Relaxed structures from a DFT study of amorphous Rh65C35; melt-quenched

They can include metastable forms, forms that only their symmetry keeps from distorting, and reference structures, such as a clean host or a free molecule. Many lattices were held, and may come from another functional. Learned potentials proposed many of the starting structures, and made any amorphous part.

A cell of the glass (49 C and 91 Rh atoms), relaxed in PBEsol with its volume free:
140
Lattice="11.8337 0 0 0 11.8337 0 0 0 11.8337" pbc="T T T"
Rh 0.7 2.086 0.05
C 7.923 4.217 0.04
Rh 9.93 1.851 0.05
Rh 9.637 9.602 0.162
Rh 6.942 5.826 0.351
Rh 4.498 7.676 0.41
Rh 3.242 0.925 0.658
Rh 7.53 2.488 0.65
C 5.019 5.767 0.698
C 1.369 0.168 0.773
C 4.981 11.745 0.867
Rh 5.213 3.778 0.998
Rh 0.527 4.698 0.973
Rh 11.288 11.551 0.961
Rh 9.619 4.34 1.064
Rh 2.061 10.161 1.105
Rh 1.428 7.409 1.154
C 10.75 5.989 1.328
Rh 9.096 7.243 1.346
Rh 6.409 10.404 1.275
Rh 8.735 0.129 1.854
Rh 2.65 3.366 2.038
C 10.089 10.336 2.03
Rh 5.693 1.31 2.219
C 11.179 6.768 2.433
Rh 6.371 7.564 2.435
C 5.147 9.175 2.373
C 1.5 8.932 2.469
Rh 1.387 0.942 2.589
C 4.513 2.936 2.61
Rh 4.176 5.69 2.575
Rh 11.358 8.802 2.56
Rh 4.208 10.974 2.702
Rh 11.228 2.767 2.804
C 0.96 4.027 2.778
C 9.37 3.816 2.897
Rh 3.346 8.343 2.994
Rh 8.553 9.428 3.004
Rh 7.952 5.399 3.073
C 8.357 7.401 3.169
C 5.987 5.824 3.433
Rh 0.935 5.93 3.397
Rh 8.062 2.47 3.486
C 2.768 6.578 3.647
C 8.86 0.646 3.699
Rh 5.73 3.888 3.818
Rh 10.519 11.257 3.798
Rh 3.605 1.79 4.035
Rh 1.636 10.309 4.003
C 5.232 0.455 4.062
Rh 7.137 11.582 4.14
C 2.359 0.297 4.201
Rh 10.116 6.87 4.173
Rh 5.62 9.322 4.374
Rh 1.378 3.436 4.633
C 11.351 2.582 4.844
Rh 9.907 4.132 4.752
C 7.595 9.813 4.915
Rh 7.809 7.882 5.028
Rh 0.673 0.814 5.15
C 7.179 3.168 5.146
Rh 5.26 6.604 5.054
Rh 0.572 8.056 5.189
Rh 9.771 1.442 5.311
Rh 5.859 1.728 5.545
Rh 2.648 5.908 5.515
Rh 4.096 11.44 5.532
C 0.441 9.974 5.578
Rh 3.291 8.61 5.692
C 11.059 10.677 5.686
Rh 7.466 5.079 5.789
C 9.379 5.786 5.766
C 2.704 3.943 6.024
Rh 11.821 5.565 6.109
Rh 9.209 10.142 6.109
C 4.764 9.719 6.237
Rh 4.668 4.019 6.436
Rh 2.758 1.963 6.68
Rh 6.577 10.336 6.688
Rh 11.642 2.818 6.849
C 5.755 5.788 6.814
Rh 9.71 7.511 6.848
Rh 1.773 10.911 6.85
Rh 7.964 2.599 6.949
C 2.793 7.25 6.947
C 11.694 7.461 6.908
C 4.681 2.13 7.163
C 1.004 0.971 7.251
C 9.441 1.261 7.268
Rh 6.628 7.452 7.334
Rh 11.034 0.031 7.367
Rh 9.667 4.84 7.601
Rh 1.443 8.399 7.738
Rh 1.881 4.387 7.818
C 11.698 4.541 7.933
Rh 5.649 0.693 8.041
Rh 4.047 6.24 7.986
C 8.923 8.998 8.039
Rh 4.194 9.946 8.142
C 7.86 9.92 8.158
Rh 8.303 0.049 8.284
Rh 6.714 4.988 8.448
C 8.356 3.735 8.566
Rh 10.752 9.366 8.639
Rh 11.609 6.47 8.683
C 2.318 10.59 8.733
Rh 9.835 2.291 8.927
Rh 4.197 3.061 8.976
Rh 3.27 0.448 9.097
Rh 0.926 1.723 9.073
C 3.193 4.89 9.205
Rh 8.566 7.53 9.387
C 1.776 9.524 9.476
C 6.785 0.571 9.641
Rh 7.154 2.615 9.743
Rh 5.859 7.566 9.747
Rh 6.602 10.296 9.711
C 5.761 3.916 9.762
C 9.979 6.345 9.783
Rh 11.562 4.045 9.933
Rh 3.158 8.146 9.936
C 4.901 9.23 9.913
Rh 10.53 11.719 10.133
Rh 8.816 4.804 10.215
C 11.213 1.845 10.361
Rh 1.931 5.745 10.473
C 10.888 9.857 10.512
C 3.6 1.671 10.564
Rh 4.727 5.318 10.559
Rh 1.313 11.415 10.7
Rh 0.58 8.766 10.801
Rh 8.083 0.212 11.099
Rh 5.423 1.084 11.072
C 1.221 3.94 11.163
Rh 3.03 3.343 11.326
Rh 11.071 6.634 11.327
Rh 4.203 10.405 11.323
Rh 7.394 8.338 11.549
C 2.708 7.192 11.596
C 7.727 10.213 11.604

A cell of the glass (49 C and 91 Rh atoms), relaxed in PBEsol with its volume free:
140
Lattice="11.8551 0 0 0 11.8551 0 0 0 11.8551" pbc="T T T"
Rh 10.919 2.072 0.012
Rh 8.695 9.344 0.045
Rh 6.284 1.686 0.229
Rh 4.089 0.129 0.397
C 0.93 2.622 0.424
C 2.296 2.921 0.371
Rh 2.778 4.886 0.386
Rh 3.715 9.221 0.367
Rh 10.648 11.094 0.439
Rh 0.08 4.455 0.51
C 8.811 5.739 0.52
Rh 5.356 4.22 0.73
Rh 7.444 7.035 0.742
C 5.973 11.576 0.837
C 9.497 0.905 0.886
Rh 11.163 8.487 1.189
C 1.201 7.766 1.272
C 6.816 3.139 1.439
Rh 8.743 2.709 1.521
C 0.482 10.98 1.5
C 4.327 5.737 1.639
Rh 6.324 9.49 1.61
Rh 7.809 0.054 1.741
Rh 0.816 1.078 1.833
C 8.053 8.587 1.788
Rh 3.427 2.246 1.896
Rh 9.881 5.251 2.031
Rh 2.918 7.073 2.107
Rh 1.648 9.474 2.148
Rh 0.404 6.281 2.31
C 10.444 7.163 2.488
Rh 7.238 4.779 2.627
Rh 5.297 11.773 2.747
Rh 10.157 0.584 2.755
Rh 5.595 6.927 2.77
Rh 9.264 9.894 2.751
Rh 4.109 9.304 3.028
Rh 5.876 2.502 3.068
C 1.991 1.857 3.246
C 8.995 3.836 3.233
Rh 1.52 3.888 3.154
Rh 8.557 7.248 3.24
Rh 10.901 3.089 3.299
Rh 4.219 4.711 3.321
C 7.032 0.946 3.35
Rh 2.744 11.829 3.494
C 5.908 10.012 3.605
Rh 0.003 10.759 3.629
C 2.808 8.074 3.884
Rh 11.153 8.112 4.077
Rh 8.302 2.161 4.366
C 10.548 1.52 4.507
C 10.226 9.961 4.462
Rh 7.388 11.239 4.513
C 2.69 4.454 4.624
Rh 3.442 2.454 4.65
C 5.561 6.848 4.715
Rh 6.626 8.56 4.719
Rh 0.68 1.332 4.775
Rh 8.974 4.997 4.846
Rh 11.557 5.29 4.801
Rh 2.127 6.383 4.756
C 1.471 11.281 4.873
Rh 1.788 9.317 5.078
Rh 6.51 4.12 5.215
C 8.685 6.97 5.225
Rh 4.729 10.707 5.205
Rh 9.942 11.68 5.395
C 0.286 7.013 5.55
Rh 4.125 8.062 5.486
Rh 9.088 8.909 5.625
C 5.647 5.876 5.741
Rh 5.869 1.41 5.764
Rh 10.366 2.766 6.082
Rh 4.007 4.654 6.136
C 0.39 8.304 6.127
C 7.423 2.622 6.248
Rh 1.407 3.661 6.178
C 4.422 2.646 6.381
C 6.253 11.411 6.353
Rh 2.442 11.799 6.456
C 11.488 4.352 6.569
Rh 7.392 6.525 6.638
Rh 10.232 6.754 6.647
C 8.557 2.555 7.138
Rh 7.874 10.642 7.085
Rh 1.936 7.448 7.289
C 3.768 8.216 7.492
Rh 5.987 8.975 7.454
Rh 11.154 9.266 7.512
C 10.942 5.147 7.61
Rh 4.742 11.434 7.64
Rh 0.609 1.596 7.68
Rh 5.803 3.324 7.705
Rh 9.014 4.531 7.664
Rh 4.882 6.566 7.69
Rh 9.543 0.84 7.784
Rh 3.32 2.404 7.98
C 4.038 9.546 8.013
C 1.559 3.303 8.146
C 1.478 11.689 8.175
C 6.957 7.574 8.402
Rh 1.962 9.795 8.52
Rh 2.144 5.09 8.624
Rh 8.88 7.989 8.552
C 0.599 8.293 8.637
C 8.046 11.711 8.685
C 10.942 1.408 8.962
Rh 11.677 6.41 8.985
Rh 7.979 2.557 9.13
C 4.686 3.004 9.346
Rh 7.045 5.803 9.346
Rh 11.742 11.506 9.38
Rh 5.393 1.156 9.547
Rh 9.35 10.426 9.468
C 7.248 0.548 9.615
C 8.4 4.399 9.555
Rh 2.602 0.373 9.707
Rh 3.27 7.503 9.74
Rh 4.536 4.895 9.776
C 11.01 2.416 9.936
Rh 4.464 10.133 9.854
Rh 1.055 3.011 10.092
Rh 10.306 4.237 10.092
Rh 6.643 8.39 10.241
C 9.552 8.562 10.309
Rh 11.511 8.946 10.26
C 2.664 5.733 10.424
C 11.55 5.684 10.838
C 4.751 8.375 10.752
Rh 8.881 0.756 10.887
C 6.034 5.266 10.996
Rh 6.722 10.991 11.009
Rh 3.803 2.504 11.068
C 3.097 10.851 11.08
Rh 9.948 6.794 11.227
Rh 1.197 6.921 11.357
Rh 7.818 4.346 11.471
Rh 1.301 10.532 11.59
Rh 4.955 6.73 11.81

A cell of the glass (49 C and 91 Rh atoms), relaxed in PBEsol with its volume free:
140
Lattice="11.8308 0 0 0 11.8308 0 0 0 11.8308" pbc="T T T"
C 0.41 2.901 0.021
C 11.566 0.182 0.056
Rh 3.524 8.828 0.09
Rh 9.775 9.905 0.23
Rh 6.496 4.473 0.349
C 10.978 3.31 0.505
C 7.968 8.897 0.609
Rh 0.644 7.816 0.733
C 2.597 7.159 0.752
Rh 8.93 7.202 0.757
Rh 4.545 6.423 0.978
C 5.546 0.122 1.214
Rh 1.768 5.419 1.228
Rh 10.854 5.178 1.306
Rh 6.185 8.827 1.436
Rh 3.997 3.795 1.505
Rh 3.732 1.101 1.608
Rh 8.694 0.505 1.715
Rh 6.384 1.985 1.651
Rh 1.389 2.485 1.759
C 8.37 2.455 1.834
Rh 11.138 11.652 1.921
Rh 4.204 10.428 1.999
Rh 8.432 4.424 2.116
C 10.619 9.636 2.125
Rh 1.451 10.031 2.162
Rh 10.6 2.497 2.305
C 11.729 8.793 2.338
C 2.33 4.055 2.522
Rh 6.938 6.538 2.538
Rh 3.018 7.957 2.548
Rh 8.699 9.253 2.624
C 4.78 2.473 2.744
Rh 6.609 11.295 2.821
C 0.27 1.229 2.915
C 5.093 6.073 2.911
C 11.248 5.512 3.209
Rh 9.608 6.712 3.284
C 5.646 9.508 3.285
Rh 5.884 4.217 3.411
Rh 0.578 7.06 3.387
C 2.85 10.407 3.513
Rh 1.943 0.339 3.7
Rh 3.357 5.528 3.67
Rh 8.272 2.24 3.807
Rh 0.863 4.203 3.899
C 8.067 5.609 3.861
Rh 3.125 2.678 4.008
Rh 5.1 7.73 4.195
Rh 10.874 9.142 4.243
C 7.391 0.57 4.29
Rh 5.676 1.665 4.325
Rh 10.074 4.258 4.281
C 2.357 7.195 4.291
Rh 9.19 11.529 4.531
Rh 4.545 10.736 4.649
C 9.009 9.559 4.73
Rh 11.504 1.725 4.751
Rh 7.009 9.541 4.82
Rh 2.277 9.077 4.885
C 6.039 3.349 5.292
C 2.44 4.181 5.256
C 2.452 1.093 5.421
Rh 7.706 4.386 5.411
Rh 7.691 7.052 5.366
Rh 10.534 6.913 5.775
C 10.377 0.675 5.914
Rh 1.942 6.032 5.885
Rh 4.341 4.136 5.97
C 5.657 7.377 6.092
Rh 6.957 0.072 6.203
C 9.599 3.948 6.169
Rh 11.184 10.75 6.179
C 5.864 10.292 6.312
Rh 4.13 1.249 6.367
Rh 1.833 2.688 6.444
Rh 1.788 11.327 6.385
Rh 9.092 2.064 6.519
Rh 11.558 4.379 6.549
Rh 9.148 9.091 6.707
C 0.254 6.418 6.781
Rh 3.78 7.709 6.839
C 8.941 7.114 6.911
C 2.594 9.383 6.89
Rh 0.695 8.393 7.106
Rh 6.391 2.689 7.181
Rh 6.101 5.805 7.225
Rh 4.24 10.519 7.341
Rh 6.35 8.689 7.414
Rh 11.414 1.219 7.593
Rh 9.164 5.202 7.619
C 10.936 9.419 7.661
C 7.658 1.186 7.774
C 0.331 2.987 7.808
C 4.927 4.217 7.878
Rh 3.247 5.309 8.139
C 4.283 0.569 8.191
Rh 8.962 11.51 8.214
Rh 2.406 0.597 8.707
Rh 0.405 6.028 8.667
Rh 0.189 10.843 8.715
Rh 6.081 0.275 8.848
Rh 4.237 2.536 8.85
C 7.591 5.549 8.753
Rh 8.262 7.397 8.869
Rh 2.432 9.32 8.973
Rh 1.681 3.142 9.174
Rh 10.721 3.336 9.169
Rh 8.322 2.345 9.251
Rh 4.905 6.945 9.427
Rh 6.165 4.437 9.507
C 6.52 8.198 9.514
Rh 10.15 9.232 9.469
C 2.02 5.083 9.662
C 10.701 5.223 9.727
Rh 5.096 9.609 9.813
C 1.786 10.963 9.877
C 3.592 8.224 10.057
C 9.169 10.906 10.092
Rh 10.519 0.66 10.33
Rh 8.761 5.064 10.374
Rh 2.223 6.877 10.559
Rh 7.631 9.528 10.564
C 5.261 11.394 10.605
C 7.563 3.407 10.821
Rh 3.695 4.485 10.798
Rh 10.7 6.89 10.839
Rh 6.034 2.08 10.865
C 4.035 2.496 10.874
Rh 0.472 4.678 10.948
C 5.36 5.678 11.048
Rh 7.966 0.258 11.133
Rh 1.252 1.303 11.134
Rh 3.283 11.35 11.129
C 11.225 8.765 11.178
Rh 6.77 7.091 11.286
Rh 0.635 10.326 11.396
C 3.275 1.507 11.558
C 6.015 0.085 11.679
Rh 9.196 2.639 11.796
